Relaxed structures: Fm-3m Pt(111) on R-3c Ni3C(01-12)

10 cells of Pt(111) on 3 of Ni3C(01-12), with [1-21] along [01-1-1]; the film is strained by +3.8% and −1.9% in the plane and −1.1% along its normal. The learned potential PET-MAD placed the film on the substrate, for up to three pairs of terminations. DFT then relaxed up to 6 Å on each side of the interface, with the rest of the substrate held and the rest of the film rigid, and the same atoms of each slab alone.

The interface (C24Ni72Pt60), relaxed in r2SCAN+rVV10:
156
Lattice="0 5.0039 0 -13.644 0 0 0 0 38.4" pbc="T T F"
Ni -9.815 0.146 6.686
Ni -5.267 0.146 6.686
Ni -0.719 0.146 6.686
Ni -10.649 2.644 6.686
Ni -6.101 2.644 6.686
Ni -1.553 2.644 6.686
C -13.607 1.788 6.988
C -9.059 1.788 6.988
C -4.511 1.788 6.988
C -11.403 4.29 6.991
C -6.855 4.29 6.991
C -2.307 4.29 6.991
Ni -12.12 0.881 7.56
Ni -7.572 0.881 7.56
Ni -3.024 0.881 7.56
Ni -12.892 3.384 7.56
Ni -8.344 3.384 7.56
Ni -3.796 3.384 7.56
Ni -9.852 1.56 8.735
Ni -5.304 1.56 8.735
Ni -0.756 1.56 8.735
Ni -10.611 4.061 8.735
Ni -6.063 4.061 8.735
Ni -1.515 4.061 8.735
Ni -12.104 2.212 9.802
Ni -7.556 2.212 9.802
Ni -3.008 2.212 9.802
Ni -12.908 4.713 9.801
Ni -8.36 4.713 9.801
Ni -3.812 4.713 9.801
C -13.636 1.322 10.394
C -9.088 1.322 10.394
C -4.54 1.322 10.394
C -11.376 3.824 10.394
C -6.828 3.824 10.394
C -2.28 3.824 10.394
Ni -10.623 0.426 10.98
Ni -6.075 0.426 10.98
Ni -1.527 0.426 10.98
Ni -9.841 2.928 10.98
Ni -5.293 2.928 10.98
Ni -0.745 2.928 10.98
Ni -12.851 1.088 12.06
Ni -8.303 1.088 12.06
Ni -3.755 1.088 12.06
Ni -12.163 3.59 12.06
Ni -7.615 3.59 12.06
Ni -3.067 3.59 12.06
Ni -10.629 1.761 13.152
Ni -6.082 1.761 13.152
Ni -1.534 1.761 13.152
Ni -9.836 4.263 13.152
Ni -5.288 4.263 13.152
Ni -0.741 4.263 13.152
C -9.1 0.869 13.735
C -4.556 0.868 13.741
C -0.007 0.867 13.737
C -11.364 3.369 13.736
C -6.813 3.37 13.741
C -2.269 3.371 13.736
Ni -12.908 2.483 14.288
Ni -8.355 2.484 14.292
Ni -3.812 2.486 14.29
Ni -12.108 4.985 14.288
Ni -7.556 4.987 14.29
Ni -3.014 4.987 14.292
Ni -9.905 0.649 15.405
Ni -0.817 0.649 15.41
Ni -5.363 0.667 15.422
Ni -10.554 3.148 15.407
Ni -6.005 3.164 15.421
Ni -1.466 3.158 15.411
Ni -12.14 1.332 16.429
Ni -7.593 1.348 16.428
Ni -3.069 1.35 16.434
Ni -12.878 3.838 16.423
Ni -8.303 3.843 16.436
Ni -3.768 3.854 16.428
C -9.113 0.424 17.056
C -4.585 0.439 17.084
C -0.018 0.401 17.066
C -11.357 2.908 17.058
C -6.782 2.922 17.085
C -2.254 2.939 17.066
Ni -0.794 1.96 17.709
Ni -10.564 4.462 17.716
Ni -9.936 1.952 17.794
Ni -6.032 4.477 17.801
Ni -1.429 4.451 17.843
Ni -5.352 1.97 17.867
Ni -3.688 0.088 18.596
Ni -12.741 0.238 18.616
Ni -8.249 0.196 18.614
Ni -7.701 2.628 18.602
Ni -3.09 2.633 18.624
Ni -12.271 2.767 18.611
Pt -5.143 3.682 20.233
Pt -6.481 1.188 20.33
Pt -1.037 1.443 20.274
Pt -10.611 4.026 20.322
Pt -9.263 1.549 20.459
Pt -2.373 4.009 20.533
Pt -11.931 1.431 20.625
Pt -3.797 1.375 20.645
Pt -13.364 3.885 20.576
Pt -7.865 3.892 20.661
Pt -5.166 2.324 22.731
Pt -6.474 4.814 22.748
Pt -7.852 2.236 22.778
Pt -13.34 2.294 22.793
Pt -10.577 2.336 22.768
Pt -2.397 2.281 22.755
Pt -3.79 4.739 22.783
Pt -11.957 4.786 22.787
Pt -9.251 4.804 22.753
Pt -1.054 4.838 22.768
Pt -7.869 0.646 25.01
Pt -13.327 0.651 25.008
Pt -10.593 0.659 24.991
Pt -5.141 0.656 24.983
Pt -2.413 0.66 25.007
Pt -3.777 3.147 25.009
Pt -11.956 3.153 25.011
Pt -9.227 3.163 25
Pt -6.501 3.156 24.985
Pt -1.052 3.16 24.991
Pt -11.961 1.501 27.211
Pt -9.232 1.501 27.211
Pt -6.503 1.501 27.211
Pt -3.774 1.501 27.211
Pt -1.045 1.501 27.211
Pt -13.325 4.003 27.211
Pt -10.596 4.003 27.211
Pt -7.867 4.003 27.211
Pt -5.139 4.003 27.211
Pt -2.41 4.003 27.211
Pt -13.324 2.353 29.431
Pt -10.595 2.353 29.431
Pt -7.866 2.353 29.431
Pt -5.138 2.353 29.431
Pt -2.409 2.353 29.431
Pt -11.96 4.855 29.431
Pt -9.231 4.855 29.431
Pt -6.502 4.855 29.431
Pt -3.773 4.855 29.431
Pt -1.044 4.855 29.431
Pt -13.322 0.694 31.691
Pt -10.593 0.694 31.691
Pt -7.865 0.694 31.691
Pt -5.136 0.694 31.691
Pt -2.407 0.694 31.691
Pt -11.958 3.196 31.691
Pt -9.229 3.196 31.691
Pt -6.5 3.196 31.691
Pt -3.771 3.196 31.691
Pt -1.043 3.196 31.691

The strained slab of Fm-3m Pt(111) alone (Pt60), relaxed in r2SCAN+rVV10:
60
Lattice="0 5.0039 0 -13.644 0 0 0 0 25.6" pbc="T T F"
Pt -11.962 1.433 7.254
Pt -9.233 1.434 7.254
Pt -6.505 1.434 7.254
Pt -3.775 1.432 7.254
Pt -1.047 1.436 7.254
Pt -13.326 3.937 7.254
Pt -10.597 3.937 7.254
Pt -7.868 3.933 7.254
Pt -5.139 3.938 7.254
Pt -2.411 3.934 7.254
Pt -13.326 2.306 9.498
Pt -10.598 2.306 9.498
Pt -7.869 2.305 9.499
Pt -5.14 2.305 9.498
Pt -2.411 2.305 9.499
Pt -11.962 4.808 9.499
Pt -9.233 4.807 9.498
Pt -6.505 4.807 9.498
Pt -3.776 4.806 9.499
Pt -1.047 4.808 9.498
Pt -13.327 0.665 11.706
Pt -10.598 0.665 11.706
Pt -7.869 0.664 11.706
Pt -5.14 0.664 11.706
Pt -2.411 0.664 11.706
Pt -11.962 3.166 11.706
Pt -9.233 3.166 11.706
Pt -6.504 3.166 11.706
Pt -3.776 3.166 11.706
Pt -1.047 3.167 11.706
Pt -11.961 1.526 13.909
Pt -9.233 1.526 13.909
Pt -6.504 1.526 13.909
Pt -3.775 1.526 13.909
Pt -1.046 1.526 13.909
Pt -13.326 4.027 13.909
Pt -10.597 4.027 13.909
Pt -7.868 4.027 13.909
Pt -5.139 4.027 13.909
Pt -2.411 4.027 13.909
Pt -13.325 2.377 16.129
Pt -10.596 2.377 16.129
Pt -7.867 2.377 16.129
Pt -5.138 2.377 16.129
Pt -2.41 2.377 16.129
Pt -11.96 4.879 16.129
Pt -9.232 4.879 16.129
Pt -6.503 4.879 16.129
Pt -3.774 4.879 16.129
Pt -1.045 4.879 16.129
Pt -13.323 0.719 18.39
Pt -10.594 0.719 18.39
Pt -7.866 0.719 18.39
Pt -5.137 0.719 18.39
Pt -2.408 0.719 18.39
Pt -11.959 3.221 18.39
Pt -9.23 3.221 18.39
Pt -6.501 3.221 18.39
Pt -3.772 3.221 18.39
Pt -1.044 3.221 18.39

The interface (C24Ni72Pt60), relaxed in r2SCAN+rVV10:
156
Lattice="0 5.0039 0 -13.644 0 0 0 0 38.4" pbc="T T F"
Ni -10.025 1.508 6.617
Ni -5.477 1.508 6.617
Ni -0.929 1.508 6.617
Ni -10.442 4.01 6.615
Ni -5.894 4.01 6.615
Ni -1.346 4.01 6.615
Ni -12.122 2.223 7.602
Ni -7.574 2.223 7.602
Ni -3.026 2.223 7.602
Ni -12.89 4.725 7.599
Ni -8.342 4.725 7.599
Ni -3.794 4.725 7.599
C -9.113 1.326 8.127
C -4.564 1.326 8.127
C -0.017 1.326 8.127
C -11.352 3.828 8.127
C -6.804 3.828 8.127
C -2.256 3.828 8.127
Ni -10.634 0.421 8.802
Ni -6.086 0.421 8.802
Ni -1.538 0.421 8.802
Ni -9.831 2.924 8.802
Ni -5.283 2.924 8.802
Ni -0.736 2.924 8.802
Ni -12.869 1.103 9.84
Ni -8.321 1.103 9.84
Ni -3.773 1.103 9.84
Ni -12.145 3.605 9.841
Ni -7.597 3.605 9.841
Ni -3.049 3.605 9.841
Ni -10.638 1.758 10.948
Ni -6.09 1.758 10.948
Ni -1.542 1.758 10.948
Ni -9.828 4.26 10.948
Ni -5.28 4.26 10.948
Ni -0.732 4.26 10.948
C -9.096 0.87 11.508
C -4.548 0.87 11.508
C 0 0.87 11.508
C -11.37 3.372 11.508
C -6.822 3.372 11.508
C -2.274 3.372 11.508
Ni -12.903 2.482 12.093
Ni -8.355 2.482 12.093
Ni -3.808 2.482 12.093
Ni -12.111 4.983 12.093
Ni -7.562 4.983 12.093
Ni -3.014 4.983 12.093
Ni -9.889 0.653 13.185
Ni -5.341 0.653 13.185
Ni -0.793 0.653 13.185
Ni -10.577 3.155 13.185
Ni -6.029 3.155 13.185
Ni -1.481 3.155 13.185
Ni -12.121 1.322 14.265
Ni -7.565 1.331 14.253
Ni -3.025 1.32 14.267
Ni -12.902 3.832 14.253
Ni -8.345 3.824 14.265
Ni -3.797 3.822 14.267
C -9.104 0.435 14.834
C -11.362 2.937 14.834
C -4.54 0.418 14.867
C -0.005 0.42 14.86
C -6.817 2.922 14.86
C -2.282 2.92 14.867
Ni -9.834 2.045 15.444
Ni -5.273 2.029 15.441
Ni -0.745 2.026 15.431
Ni -10.633 4.546 15.444
Ni -6.078 4.528 15.431
Ni -1.549 4.531 15.44
Ni -12.903 0.193 16.541
Ni -8.275 0.223 16.463
Ni -3.811 0.158 16.549
Ni -12.192 2.725 16.462
Ni -7.564 2.695 16.541
Ni -3.012 2.66 16.549
Ni -1.511 0.831 17.639
Ni -6.061 0.901 17.618
Ni -5.312 3.333 17.64
Ni -0.762 3.401 17.618
Ni -10.642 0.849 17.672
Ni -9.825 3.351 17.672
C -11.371 2.482 18.084
C -9.095 4.984 18.084
C -2.152 2.417 18.338
C -4.672 4.92 18.339
C -6.788 2.451 18.355
C -0.036 4.952 18.355
Ni -3.786 1.537 18.632
Ni -8.444 1.595 18.631
Ni -12.916 1.652 18.599
Ni -3.037 4.039 18.631
Ni -12.024 4.096 18.631
Ni -7.549 4.155 18.598
Pt -5.459 0.098 20.248
Pt -1.37 2.598 20.248
Pt -0.075 0.059 20.422
Pt -6.755 2.562 20.423
Pt -10.912 0.348 20.577
Pt -9.562 2.849 20.576
Pt -8.212 0.208 20.748
Pt -2.75 0.274 20.741
Pt -12.262 2.711 20.749
Pt -4.079 2.777 20.741
Pt -6.791 1.19 22.817
Pt -1.332 1.227 22.807
Pt -5.5 3.728 22.806
Pt -0.041 3.693 22.817
Pt -12.294 1.103 22.876
Pt -9.558 1.145 22.885
Pt -4.108 1.159 22.893
Pt -10.917 3.647 22.885
Pt -8.182 3.605 22.875
Pt -2.724 3.661 22.894
Pt -10.917 2.029 25.1
Pt -8.191 2.028 25.1
Pt -0.002 2.05 25.073
Pt -5.467 2.064 25.069
Pt -2.724 2.055 25.103
Pt -12.285 4.53 25.101
Pt -9.559 4.531 25.1
Pt -6.83 4.551 25.073
Pt -4.108 4.557 25.103
Pt -1.366 4.566 25.069
Pt -10.92 0.394 27.303
Pt -8.191 0.394 27.303
Pt -5.462 0.394 27.303
Pt -2.734 0.394 27.303
Pt -0.005 0.394 27.303
Pt -12.284 2.896 27.303
Pt -9.556 2.896 27.303
Pt -6.827 2.896 27.303
Pt -4.098 2.896 27.303
Pt -1.369 2.896 27.303
Pt -12.283 1.245 29.523
Pt -9.554 1.245 29.523
Pt -6.826 1.245 29.523
Pt -4.097 1.245 29.523
Pt -1.368 1.245 29.523
Pt -10.919 3.747 29.523
Pt -8.19 3.747 29.523
Pt -5.461 3.747 29.523
Pt -2.732 3.747 29.523
Pt -0.004 3.747 29.523
Pt -10.917 2.089 31.783
Pt -8.188 2.089 31.783
Pt -5.46 2.089 31.783
Pt -2.731 2.089 31.783
Pt -0.002 2.089 31.783
Pt -12.281 4.591 31.783
Pt -9.553 4.591 31.783
Pt -6.824 4.591 31.783
Pt -4.095 4.591 31.783
Pt -1.366 4.591 31.783
